Relaxed structures: P4/mmm NbRu(111) on P63/mmc Ru(10-10)

2 cells of NbRu(111) on 3 of Ru(10-10), with [1-10] along [0001]; the film is strained by +0.7% and −0.7% in the plane and +0.2% along its normal. The learned potential PET-MAD placed the film on the substrate, for up to three pairs of terminations. DFT then relaxed up to 6 Å on each side of the interface, with the rest of the substrate held and the rest of the film rigid, and the same atoms of each slab alone.

The interface (14 Nb and 44 Ru atoms), relaxed in r2SCAN+rVV10:
58
Lattice="0 4.2669 0 -8.0975 0 0 0 0 36" pbc="T T F"
Ru -8.097 3.196 6.501
Ru -5.397 3.196 6.501
Ru -2.698 3.196 6.501
Ru -6.746 1.063 7.163
Ru -4.047 1.063 7.163
Ru -1.348 1.063 7.163
Ru -6.749 3.199 8.686
Ru -4.05 3.199 8.686
Ru -1.35 3.199 8.686
Ru -5.399 1.065 9.456
Ru -2.699 1.065 9.456
Ru 0 1.065 9.456
Ru -5.399 3.2 11.04
Ru -2.7 3.2 11.04
Ru -0.001 3.2 11.04
Ru -6.748 1.067 11.806
Ru -4.055 1.068 11.823
Ru -1.343 1.066 11.792
Ru -1.344 3.197 13.329
Ru -6.739 3.183 13.373
Ru -4.068 3.219 13.402
Ru -2.686 1.075 14.123
Ru 0 1.058 14.137
Ru -5.419 1.06 14.181
Ru -2.675 3.187 15.61
Ru -0.006 3.207 15.594
Ru -5.437 3.186 15.774
Ru -4.051 1.162 16.393
Ru -6.698 0.994 16.605
Ru -1.393 1.024 16.553
Nb -0.029 2.555 17.993
Nb -3.385 3.763 18.004
Ru -5.209 2.103 18.786
Ru -1.119 0.161 19.237
Nb -6.477 0.107 19.443
Nb -2.404 2.143 20.066
Ru -3.908 0.023 20.722
Ru -7.742 2.26 20.674
Nb -5.336 2.203 21.508
Nb -1.102 0.092 21.819
Ru -6.527 0.079 22.343
Ru -2.875 2.203 22.627
Nb -4.182 0.082 23.461
Nb -0.133 2.216 23.461
Ru -1.58 0.082 24.37
Ru -5.628 2.216 24.37
Nb -6.999 0.082 25.232
Nb -2.951 2.215 25.232
Ru -4.338 0.082 26.235
Ru -0.289 2.215 26.235
Nb -1.621 0.082 27.151
Nb -5.669 2.215 27.151
Ru -7.065 0.08 27.871
Ru -3.017 2.214 27.871
Nb -4.302 0.083 29.005
Nb -0.253 2.217 29.005
Ru -1.676 0.078 29.547
Ru -5.724 2.212 29.547

The strained slab of P4/mmm NbRu(111) alone (14 Nb and 14 Ru atoms), relaxed in r2SCAN+rVV10:
28
Lattice="0 4.2669 0 -8.0975 0 0 0 0 25.6" pbc="T T F"
Nb -3.88 0.067 7.068
Nb -7.929 2.2 7.068
Ru -1.081 0.067 7.925
Ru -5.129 2.2 7.925
Nb -6.513 0.067 8.544
Nb -2.464 2.2 8.544
Ru -3.724 0.067 9.58
Ru -7.773 2.2 9.58
Nb -1.152 0.067 10.575
Nb -5.201 2.2 10.575
Ru -6.608 0.067 11.322
Ru -2.559 2.2 11.322
Nb -4.139 0.067 12.387
Nb -0.09 2.201 12.387
Ru -1.536 0.067 13.296
Ru -5.585 2.201 13.296
Nb -6.956 0.066 14.158
Nb -2.907 2.2 14.158
Ru -4.295 0.066 15.161
Ru -0.246 2.2 15.161
Nb -1.577 0.067 16.077
Nb -5.626 2.2 16.077
Ru -7.022 0.065 16.797
Ru -2.973 2.198 16.797
Nb -4.259 0.068 17.931
Nb -0.21 2.201 17.931
Ru -1.632 0.063 18.473
Ru -5.681 2.196 18.473

The interface (14 Nb and 44 Ru atoms), relaxed in r2SCAN+rVV10:
58
Lattice="0 4.2669 0 -8.0975 0 0 0 0 38.4" pbc="T T F"
Ru -8.097 3.196 7.691
Ru -5.397 3.196 7.691
Ru -2.698 3.196 7.691
Ru -6.746 1.063 8.353
Ru -4.047 1.063 8.353
Ru -1.348 1.063 8.353
Ru -6.749 3.199 9.876
Ru -4.05 3.199 9.876
Ru -1.35 3.199 9.876
Ru -5.399 1.065 10.646
Ru -2.699 1.065 10.646
Ru 0 1.065 10.646
Ru -5.399 3.2 12.23
Ru -2.7 3.2 12.23
Ru -0.001 3.2 12.23
Ru -6.746 1.062 13.005
Ru -4.048 1.062 12.988
Ru -1.356 1.064 12.999
Ru -6.738 3.199 14.568
Ru -4.055 3.187 14.563
Ru -1.359 3.209 14.569
Ru -5.415 1.067 15.309
Ru -2.688 1.08 15.329
Ru -0.011 1.076 15.288
Ru -5.393 3.175 16.9
Ru -2.68 3.197 16.871
Ru -0.007 3.213 16.873
Ru -6.771 1.046 17.579
Ru -4.016 0.974 17.61
Ru -1.335 1.101 17.621
Ru -1.325 3.371 19.262
Ru -5.367 1.702 19.541
Nb -6.86 3.701 19.616
Nb -2.807 1.399 19.91
Ru -8.079 1.442 20.977
Ru -4.075 3.651 21.106
Nb -1.377 3.59 21.77
Nb -5.465 1.458 21.947
Ru -2.64 1.485 22.727
Ru -6.824 3.582 22.746
Nb -0.097 1.458 23.656
Nb -4.107 3.6 23.694
Ru -5.587 1.467 24.574
Ru -1.538 3.601 24.574
Nb -2.985 1.467 25.484
Nb -7.033 3.601 25.484
Ru -0.367 1.466 26.473
Ru -4.415 3.6 26.473
Nb -5.761 1.467 27.303
Nb -1.712 3.6 27.303
Ru -3.119 1.465 28.244
Ru -7.167 3.598 28.244
Nb -0.417 1.464 29.29
Nb -4.466 3.598 29.29
Ru -5.824 1.464 29.929
Ru -1.775 3.598 29.929
Nb -3.08 1.465 30.735
Nb -7.128 3.599 30.735

The strained slab of P4/mmm NbRu(111) alone (14 Nb and 14 Ru atoms), relaxed in r2SCAN+rVV10:
28
Lattice="0 4.2669 0 -8.0975 0 0 0 0 25.6" pbc="T T F"
Ru -5.077 1.482 7.2
Ru -1.029 3.615 7.2
Nb -2.434 1.482 7.692
Nb -6.483 3.615 7.692
Ru -7.75 1.482 8.663
Ru -3.701 3.615 8.663
Nb -5.112 1.482 9.57
Nb -1.063 3.615 9.571
Ru -2.392 1.482 10.372
Ru -6.441 3.615 10.372
Nb -7.951 1.482 11.41
Nb -3.902 3.615 11.409
Ru -5.465 1.482 12.299
Ru -1.417 3.615 12.299
Nb -2.863 1.482 13.209
Nb -6.912 3.615 13.209
Ru -0.245 1.481 14.198
Ru -4.293 3.614 14.198
Nb -5.639 1.481 15.028
Nb -1.591 3.615 15.028
Ru -2.997 1.479 15.969
Ru -7.046 3.613 15.969
Nb -0.295 1.479 17.015
Nb -4.344 3.612 17.015
Ru -5.702 1.479 17.654
Ru -1.653 3.612 17.654
Nb -2.958 1.48 18.46
Nb -7.006 3.613 18.46
